Relaxed structures from a DFT study of C on O's site next to C on O's site in HfO2 (P21/c)

They can include metastable forms and reference structures, such as a clean host or a free molecule. Learned potentials proposed many of the starting structures, and made any amorphous part.

A periodic cell (C2Hf48O94, charge +2), relaxed in r2SCAN:
144
Lattice="-4.2421 10.3633 -5.2226 4.2421 10.3633 5.2226 11.0983 -5.1817 -5.2226" pbc="T T T"
Hf 7.732 7.586 -8.984
O 6.276 6.464 -7.872
O 6.602 3.91 -7.706
O 6.698 9.086 -7.726
C 9.006 6.077 -7.06
O 3.374 6.922 -7.019
O 8.436 1.871 -6.936
Hf 5.035 2.751 -6.76
Hf 5.06 8.042 -6.75
C 9.213 4.9 -6.707
Hf -0.017 8.007 -6.737
Hf 7.307 0.225 -6.305
Hf 2.195 5.401 -6.322
Hf 2.183 10.59 -6.317
Hf 7.321 10.566 -6.311
Hf 6.958 5.333 -6.215
O 9.064 -0.809 -6.076
O 3.923 9.536 -6.053
O 3.952 4.343 -6.042
O 9.002 9.375 -6.015
O -1.176 9.538 -6.046
O 5.746 11.704 -5.355
O 10.837 -3.846 -5.315
O 5.737 1.344 -5.325
O 10.871 1.33 -5.349
O 0.625 6.528 -5.333
O 5.624 6.559 -5.292
O 10.919 6.583 -5.275
O 0.628 11.696 -5.333
O 10.842 11.7 -5.328
O 6.191 3.843 -5.082
O 6.227 9.03 -5.111
O 1.124 9.051 -5.113
O 7.995 6.029 -4.496
O 8.04 0.843 -4.395
O 2.895 6.028 -4.39
O 2.951 11.235 -4.425
O 8.057 11.207 -4.425
O -2.17 11.264 -4.439
Hf 9.769 -0.203 -4.148
Hf 4.576 4.958 -4.068
Hf 9.794 5.059 -4.091
Hf 9.774 10.131 -4.128
Hf -0.463 10.16 -4.121
Hf 4.66 10.152 -4.134
Hf 9.763 15.311 -4.14
Hf 6.878 2.362 -3.682
Hf 11.973 2.375 -3.707
Hf 1.763 7.584 -3.712
Hf 6.859 7.571 -3.669
Hf 12.02 7.576 -3.678
Hf 1.806 12.742 -3.717
Hf 6.86 12.728 -3.724
Hf 11.986 12.742 -3.703
O 8.608 3.491 -3.53
O -1.557 8.512 -3.547
O 8.622 -1.737 -3.445
O 3.459 3.441 -3.406
O 3.496 8.63 -3.434
O 8.596 8.621 -3.411
O 3.513 13.824 -3.419
O 8.59 13.786 -3.448
O -1.648 13.781 -3.345
O 5.299 1.253 -2.716
O 10.411 1.253 -2.737
O 5.292 6.428 -2.699
O 10.407 6.435 -2.705
O 0.184 6.454 -2.717
O 5.295 11.611 -2.728
O 10.422 11.596 -2.711
O 0.278 11.662 -2.736
O 5.305 16.803 -2.72
O 5.806 -1.254 -2.504
O 0.685 3.941 -2.504
O 5.778 3.914 -2.486
O 10.907 3.944 -2.512
O 0.703 9.125 -2.505
O 5.796 9.094 -2.495
O 10.912 9.099 -2.498
O 0.708 14.316 -2.488
O 5.822 14.29 -2.509
O 2.483 1.728 -1.8
O 12.724 1.707 -1.811
O 7.619 1.75 -1.815
O 2.495 6.909 -1.799
O 7.619 6.889 -1.809
O 12.717 6.93 -1.775
O 2.524 12.106 -1.778
O 7.586 12.072 -1.813
O 2.493 17.307 -1.772
Hf -0.842 7.93 -1.593
Hf -0.888 2.807 -1.532
Hf 4.215 2.786 -1.507
Hf 9.346 2.814 -1.541
Hf 4.22 7.977 -1.513
Hf 9.329 7.999 -1.508
Hf -0.748 13.225 -1.508
Hf 4.245 13.179 -1.52
Hf 1.326 0.21 -1.094
Hf 1.347 5.394 -1.091
Hf 6.433 5.386 -1.076
Hf 11.561 5.398 -1.068
Hf 1.358 10.599 -1.085
Hf 6.418 10.564 -1.077
Hf 1.354 15.792 -1.068
O 3.041 4.295 -0.78
O 8.17 4.319 -0.831
O 13.283 4.317 -0.804
O 3.037 9.487 -0.807
O 8.155 9.499 -0.807
O 3.072 14.707 -0.817
O 4.851 6.502 -0.095
O 9.993 6.527 -0.103
O 4.856 11.688 -0.105
O 0.253 3.827 0.104
O 5.355 3.844 0.127
O 10.476 3.848 0.096
O 0.09 9.047 0.079
O 5.354 9.016 0.113
O 10.482 9.045 0.106
O 0.275 14.243 0.113
O 5.375 14.206 0.103
O 0.251 19.393 0.129
O 2.052 6.027 0.827
O 7.178 6.042 0.818
O 12.3 6.038 0.835
O 2.056 11.193 0.842
O 7.174 11.229 0.81
O 2.035 16.363 0.869
Hf 3.782 4.967 1.1
Hf 8.909 4.972 1.085
Hf 3.783 10.136 1.1
Hf 8.893 10.147 1.092
Hf 3.803 15.331 1.078
Hf 6.005 7.554 1.529
Hf 11.11 7.563 1.523
Hf 5.983 12.723 1.525
O 2.592 8.624 1.793
O 7.729 8.634 1.8
O 2.652 13.789 1.777
O 4.43 6.438 2.509
O 4.418 11.615 2.512
O 4.91 9.102 2.726
Hf 3.348 7.975 3.695

A periodic cell (C2Hf48O94, charge +1, net moment 1 μB), relaxed in r2SCAN:
144
Lattice="-4.2421 10.3633 -5.2226 4.2421 10.3633 5.2226 11.0983 -5.1817 -5.2226" pbc="T T T"
Hf 7.73 7.556 -8.953
O 6.213 6.453 -7.907
O 6.599 3.901 -7.728
O 6.695 9.076 -7.713
O 8.439 1.853 -6.953
C 8.936 6.172 -7.025
O 3.365 6.924 -7.018
Hf 5.047 2.758 -6.756
C 9.25 4.96 -6.677
Hf -0.02 8.007 -6.736
Hf 5.065 8.028 -6.742
Hf 7.315 0.226 -6.311
Hf 7.025 5.338 -6.273
Hf 2.197 5.4 -6.317
Hf 2.184 10.59 -6.316
Hf 7.32 10.564 -6.308
O 9.065 -0.818 -6.072
O 3.947 4.338 -6.048
O 9.006 9.39 -6.017
O -1.178 9.533 -6.041
O 3.92 9.528 -6.05
O 5.745 11.704 -5.352
O 10.842 -3.851 -5.319
O 5.736 1.33 -5.332
O 10.862 1.344 -5.344
O 0.624 6.527 -5.332
O 5.648 6.56 -5.298
O 10.928 6.587 -5.271
O 0.627 11.699 -5.337
O 10.842 11.698 -5.331
O 6.198 3.823 -5.087
O 1.12 9.049 -5.113
O 6.227 9.034 -5.106
O 8.04 0.838 -4.399
O 2.908 6.024 -4.396
O 7.975 6.002 -4.417
O 2.952 11.233 -4.425
O 8.054 11.206 -4.42
O -2.169 11.258 -4.44
Hf 9.773 -0.209 -4.146
Hf 4.608 4.959 -4.091
Hf 9.771 5.06 -4.113
Hf 4.66 10.147 -4.133
Hf 9.774 10.125 -4.132
Hf -0.46 10.164 -4.103
Hf 9.754 15.309 -4.145
Hf 6.881 2.365 -3.695
Hf 11.966 2.377 -3.706
Hf 1.761 7.575 -3.709
Hf 6.858 7.56 -3.676
Hf 12.02 7.575 -3.683
Hf 1.806 12.741 -3.716
Hf 6.859 12.727 -3.72
Hf 11.983 12.738 -3.704
O 8.624 3.462 -3.524
O -1.571 8.536 -3.53
O 8.616 -1.735 -3.442
O 3.469 3.445 -3.414
O 3.5 8.623 -3.436
O 8.597 8.618 -3.414
O -1.655 13.791 -3.357
O 3.516 13.821 -3.421
O 8.583 13.787 -3.448
O 10.413 1.244 -2.731
O 5.301 1.254 -2.721
O 5.292 6.426 -2.7
O 10.403 6.434 -2.711
O 0.177 6.462 -2.713
O 0.3 11.646 -2.744
O 5.295 11.611 -2.726
O 10.418 11.595 -2.717
O 5.302 16.802 -2.721
O 5.802 -1.254 -2.503
O 0.686 3.942 -2.497
O 5.787 3.917 -2.489
O 10.904 3.941 -2.509
O 0.743 9.102 -2.515
O 5.793 9.098 -2.491
O 10.913 9.099 -2.497
O 0.708 14.306 -2.5
O 5.819 14.289 -2.506
O 2.489 1.729 -1.802
O 7.617 1.749 -1.811
O 12.723 1.71 -1.806
O 2.502 6.9 -1.802
O 7.605 6.911 -1.786
O 12.719 6.927 -1.776
O 2.527 12.102 -1.775
O 7.588 12.076 -1.808
O 2.491 17.303 -1.773
Hf -0.864 8.007 -1.581
Hf -0.883 2.805 -1.526
Hf 4.217 2.796 -1.512
Hf 9.343 2.813 -1.543
Hf 4.218 7.979 -1.516
Hf 9.328 7.999 -1.51
Hf -0.776 13.202 -1.526
Hf 4.239 13.178 -1.516
Hf 1.329 0.21 -1.094
Hf 1.33 5.407 -1.087
Hf 6.433 5.39 -1.079
Hf 11.553 5.397 -1.078
Hf 1.336 10.591 -1.088
Hf 6.421 10.566 -1.079
Hf 1.345 15.78 -1.072
O 3.037 4.299 -0.785
O 8.171 4.324 -0.835
O 13.277 4.317 -0.813
O 3.036 9.488 -0.808
O 8.159 9.505 -0.809
O 3.07 14.707 -0.816
O 4.852 6.505 -0.096
O 9.986 6.524 -0.107
O 4.862 11.691 -0.104
O 0.252 3.821 0.117
O 5.356 3.846 0.12
O 10.473 3.847 0.099
O 0.123 9.046 0.099
O 5.357 9.017 0.114
O 10.481 9.038 0.107
O 0.276 14.242 0.116
O 5.371 14.209 0.109
O 0.248 19.391 0.119
O 2.051 6.033 0.825
O 7.174 6.035 0.824
O 12.288 6.035 0.829
O 2.066 11.201 0.839
O 7.175 11.228 0.813
O 2.038 16.37 0.859
Hf 3.777 4.962 1.095
Hf 8.91 4.972 1.086
Hf 3.781 10.137 1.095
Hf 8.897 10.147 1.091
Hf 3.801 15.339 1.088
Hf 6.004 7.552 1.529
Hf 11.111 7.562 1.523
Hf 5.991 12.728 1.526
O 2.595 8.623 1.792
O 7.728 8.632 1.799
O 2.651 13.795 1.782
O 4.428 6.434 2.507
O 4.423 11.616 2.51
O 4.912 9.102 2.723
Hf 3.347 7.976 3.693

A periodic cell (C2Hf48O94), relaxed in r2SCAN:
144
Lattice="-4.2421 10.3633 -5.2226 4.2421 10.3633 5.2226 11.0983 -5.1817 -5.2226" pbc="T T T"
Hf 7.785 7.588 -8.935
O 6.199 6.514 -8
C 6.016 3.863 -7.926
O 6.682 9.139 -7.724
O 8.442 1.748 -7.035
O 3.388 6.892 -7.028
O 8.478 6.883 -7.027
Hf 5.104 7.999 -6.766
Hf -0.017 7.976 -6.746
Hf 4.976 2.689 -6.473
Hf 7.231 5.373 -6.353
Hf 7.318 0.188 -6.303
Hf 2.198 5.409 -6.29
Hf 2.192 10.574 -6.287
Hf 7.325 10.595 -6.307
O 9.061 -0.841 -6.055
O 8.952 4.292 -6.055
O -1.149 9.525 -6.063
O 3.926 9.503 -6.04
O 9.031 9.497 -6.027
O 3.841 4.27 -5.933
O 5.711 6.499 -5.363
O 10.85 1.352 -5.339
O 0.62 6.519 -5.329
O 10.837 6.515 -5.335
O 0.625 11.702 -5.308
O 5.771 11.697 -5.322
O 10.832 11.706 -5.322
O 5.78 1.245 -5.23
O 1.118 9.026 -5.101
O 6.241 9.022 -5.117
O 6.222 3.838 -5.036
O 8.016 6.043 -4.463
O 8.089 0.882 -4.41
O 2.924 6.059 -4.387
O -2.174 11.231 -4.429
O 2.935 11.223 -4.395
O 8.092 11.259 -4.382
Hf 9.851 15.525 -4.37
Hf 9.736 4.962 -4.158
Hf 9.791 -0.205 -4.131
Hf 4.649 4.971 -4.094
Hf -0.47 10.149 -4.131
Hf 9.79 10.121 -4.109
Hf 4.669 10.156 -4.139
Hf 11.986 2.385 -3.709
Hf 6.872 7.549 -3.714
Hf 11.981 7.545 -3.701
Hf 1.754 7.569 -3.689
Hf 1.763 12.74 -3.683
Hf 11.926 12.724 -3.713
Hf 6.901 2.356 -3.648
Hf 6.963 12.749 -3.643
O 8.601 -1.724 -3.438
O 3.499 3.447 -3.405
O 8.595 3.464 -3.398
O 3.482 8.64 -3.425
O 8.59 8.63 -3.42
O -1.699 8.658 -3.43
O -1.608 13.821 -3.413
O 3.502 13.813 -3.418
C 9.073 13.817 -3.293
O 5.306 1.245 -2.68
O 10.422 1.266 -2.72
O 0.167 6.449 -2.725
O 5.301 6.446 -2.721
O 10.399 6.414 -2.735
O 10.425 11.497 -2.66
O 0.189 11.617 -2.715
O 5.301 11.628 -2.744
O 5.303 16.798 -2.718
O 5.8 -1.267 -2.489
O 0.689 3.945 -2.519
O 5.797 3.926 -2.46
O 10.909 3.918 -2.514
O 10.919 9.041 -2.484
O 0.647 9.108 -2.503
O 5.792 9.1 -2.513
O 0.682 14.29 -2.486
O 5.842 14.296 -2.502
O 2.513 1.748 -1.813
O 7.631 1.72 -1.77
O 12.726 1.75 -1.791
O 2.486 6.924 -1.785
O 7.615 6.89 -1.816
O 12.721 6.939 -1.8
O 2.495 12.106 -1.777
O 2.487 17.284 -1.788
O 7.512 12.071 -1.746
Hf -0.884 2.845 -1.572
Hf 4.231 2.809 -1.501
Hf 9.366 2.8 -1.502
Hf -0.927 7.987 -1.537
Hf 4.216 7.984 -1.531
Hf 9.329 7.98 -1.514
Hf -0.904 13.164 -1.513
Hf 4.235 13.168 -1.531
Hf 1.374 0.21 -1.147
Hf 1.321 5.405 -1.083
Hf 6.455 5.391 -1.073
Hf 11.531 5.401 -1.129
Hf 6.403 10.533 -1.08
Hf 1.316 10.579 -1.09
Hf 1.319 15.762 -1.086
O 13.311 4.404 -0.979
O 3.052 4.328 -0.808
O 8.183 4.309 -0.798
O 3.05 9.514 -0.837
O 8.162 9.491 -0.801
O 3.056 14.704 -0.83
O -0.142 1.426 -0.207
O 4.871 6.508 -0.111
O 9.962 6.509 -0.116
O 4.866 11.686 -0.125
O 0.313 19.409 0.003
O 5.364 3.847 0.134
O 10.521 3.846 0.12
O 0.258 3.882 0.108
O 0.204 9.038 0.095
O 5.353 9.009 0.095
O 10.476 9.006 0.121
O 0.249 14.208 0.119
O 5.344 14.206 0.107
O 2.053 6.033 0.824
O 7.186 6.031 0.823
O 12.265 6.041 0.781
O 2.043 11.199 0.822
O 7.186 11.217 0.825
O 2.039 16.418 0.817
Hf 3.792 4.974 1.091
Hf 8.925 4.954 1.091
Hf 3.782 10.145 1.073
Hf 8.903 10.122 1.119
Hf 3.781 15.341 1.074
Hf 6.004 7.545 1.52
Hf 11.117 7.548 1.524
Hf 6.012 12.738 1.509
O 2.637 8.596 1.745
O 7.73 8.607 1.796
O 2.614 13.816 1.761
O 4.431 6.439 2.505
O 4.445 11.626 2.458
O 4.94 9.115 2.667
Hf 3.364 8.005 3.677
